Relaxed surfaces of Cu2MgGeTe3S (Cm)

Miller indices refer to the conventional cell with roughly a = 8.3 Å, b = 8.4 Å, c = 7.0 Å, beta = 125.3°. A slab's termination, or an adsorbate's site, needn't be the most stable one. Unless it was free, the lattice is the bulk crystal's, which may come from another functional.

A (001) slab (6 Cu, 3 Ge, 3 Mg, 3 S and 9 Te atoms), relaxed in r2SCAN+rVV10 with the first 14 atoms held:
24
Lattice="5.9084 0 0 -0.0207 5.9084 0 0 0 31.336" pbc="T T F"
S 3.063 3.074 11.558
Te 5.776 5.796 11.707
Cu 4.324 1.684 12.832
Cu 1.668 4.33 12.832
Te 2.963 0.088 14.283
Te 0.078 2.963 14.283
Ge 1.441 1.446 15.829
Mg 4.594 4.61 15.987
S 0.183 0.184 17.23
Te 2.895 2.906 17.379
Cu 4.697 1.439 18.504
Cu 1.423 4.702 18.504
Te 3.106 0.072 19.955
Te 0.062 3.106 19.955
Cu 1.325 4.389 8.336
Te 3.13 0.051 8.456
Te 5.544 2.718 8.468
Ge 4.327 4.34 10.106
Mg 1.568 1.609 10.2
Ge 4.416 4.43 21.573
Mg 1.627 1.628 21.745
S 3.246 3.058 22.968
Cu 1.656 4.449 23.216
Te 5.719 0.061 23.3

A (010) slab (6 Cu, 3 Ge, 3 Mg, 3 S and 9 Te atoms), relaxed in r2SCAN+rVV10:
24
Lattice="6.9873 0 0 -2.1161 6.7709 0 0 0 26.7629" pbc="T T F"
Te 2.522 0.839 6.877
Cu 0.408 0.495 7.97
Te 1.816 4.151 8.892
Ge 1.402 6.717 9.025
S 5.717 0.711 9.26
Mg -0.422 2.893 9.798
Cu 6.912 0.029 11.052
Te 2.329 0.817 11.185
Cu 2.224 3.395 11.337
Te 4.695 4.249 11.295
Te 6.097 0.853 13.381
Ge -0.953 3.474 13.381
S 1.315 3.973 13.381
Mg 1.453 6.424 13.381
Cu 2.224 3.395 15.425
Te 4.695 4.249 15.468
Te 2.329 0.817 15.577
Cu 6.912 0.029 15.711
Mg -0.422 2.893 16.965
S 5.717 0.711 17.503
Ge 1.402 6.717 17.738
Te 1.816 4.151 17.87
Cu 0.408 0.495 18.792
Te 2.522 0.839 19.886

A (130) slab (10 Cu, 5 Ge, 5 Mg, 5 S and 15 Te atoms), relaxed in r2SCAN+rVV10 with the first 14 atoms held:
40
Lattice="6.9873 0 0 0.3195 10.9849 0 0 0 26.8306" pbc="T T F"
Cu 6.995 0.727 11.099
S 1.353 5.354 11.692
Ge 6.163 4.773 11.932
Te 0.291 9.472 12.319
Cu 4.879 8.748 12.793
Te 6.218 2.389 12.914
Mg 3.683 1.336 13.348
Te 4.842 6.299 13.505
Cu 2.444 5.452 13.679
S 3.789 10.079 14.272
Ge 1.612 9.497 14.511
Te 2.407 3.212 14.899
Cu 6.995 2.488 15.373
Te 1.666 7.114 15.493
Te 2.294 0.608 7.196
Te 1.875 3.438 7.507
Te 0.697 7.7 7.796
Cu 0.729 10.183 8.128
Mg 6.644 2.856 8.968
S 5.905 0.559 9.109
Cu 5.638 7.248 9.094
Ge 3.678 0.091 9.396
Te 4.857 4.851 9.672
Cu 2.356 4.005 10.046
Mg 1.341 7.571 10.442
Te 4.006 8.654 10.365
Te 2.39 1.643 11.009
Mg 6.021 6.212 15.957
Te 6.927 0.027 16.14
Cu 4.765 10.22 16.341
S 5.922 3.891 16.792
Ge 3.705 3.221 17.18
Te 4.811 8.014 17.691
Cu 2.378 7.035 18.038
Mg 2.163 10.13 17.955
Te 3.998 0.886 18.274
Cu 0.309 4.763 18.29
Te 2.652 4.672 19.037
Ge 6.801 6.967 19.198
S 1.426 8.471 19.562

A (001) slab (8 Cu, 4 Ge, 4 Mg, 4 S and 12 Te atoms), relaxed in r2SCAN+rVV10 with the first 10 atoms held:
32
Lattice="5.9084 0 0 -0.0207 5.9084 0 0 0 37.008" pbc="T T F"
Ge 1.441 1.446 15.829
Mg 4.594 4.61 15.987
S 0.183 0.184 17.23
Te 2.895 2.906 17.379
Cu 4.697 1.439 18.504
Cu 1.423 4.702 18.504
Te 3.106 0.072 19.955
Te 0.062 3.106 19.955
Ge 4.448 4.464 21.501
Mg 1.713 1.719 21.658
Cu 1.335 4.419 8.267
Te 3.154 0.068 8.382
Te 5.546 2.751 8.389
Ge 4.341 4.364 10.049
Mg 1.57 1.626 10.096
S 3.036 3.094 11.469
Te 5.821 5.815 11.642
Cu 4.318 1.709 12.731
Cu 1.687 4.336 12.786
Te 2.987 0.105 14.224
Te 0.077 2.971 14.223
S 3.18 3.2 22.963
Te 0.022 0.02 23.095
Cu 4.45 1.814 24.23
Cu 1.801 4.466 24.247
Te 3.105 0.221 25.706
Te 0.201 3.089 25.694
Ge 1.542 1.546 27.313
Mg 4.646 4.646 27.493
S 0.373 0.175 28.71
Cu 4.689 1.564 28.958
Te 2.821 3.084 29.044
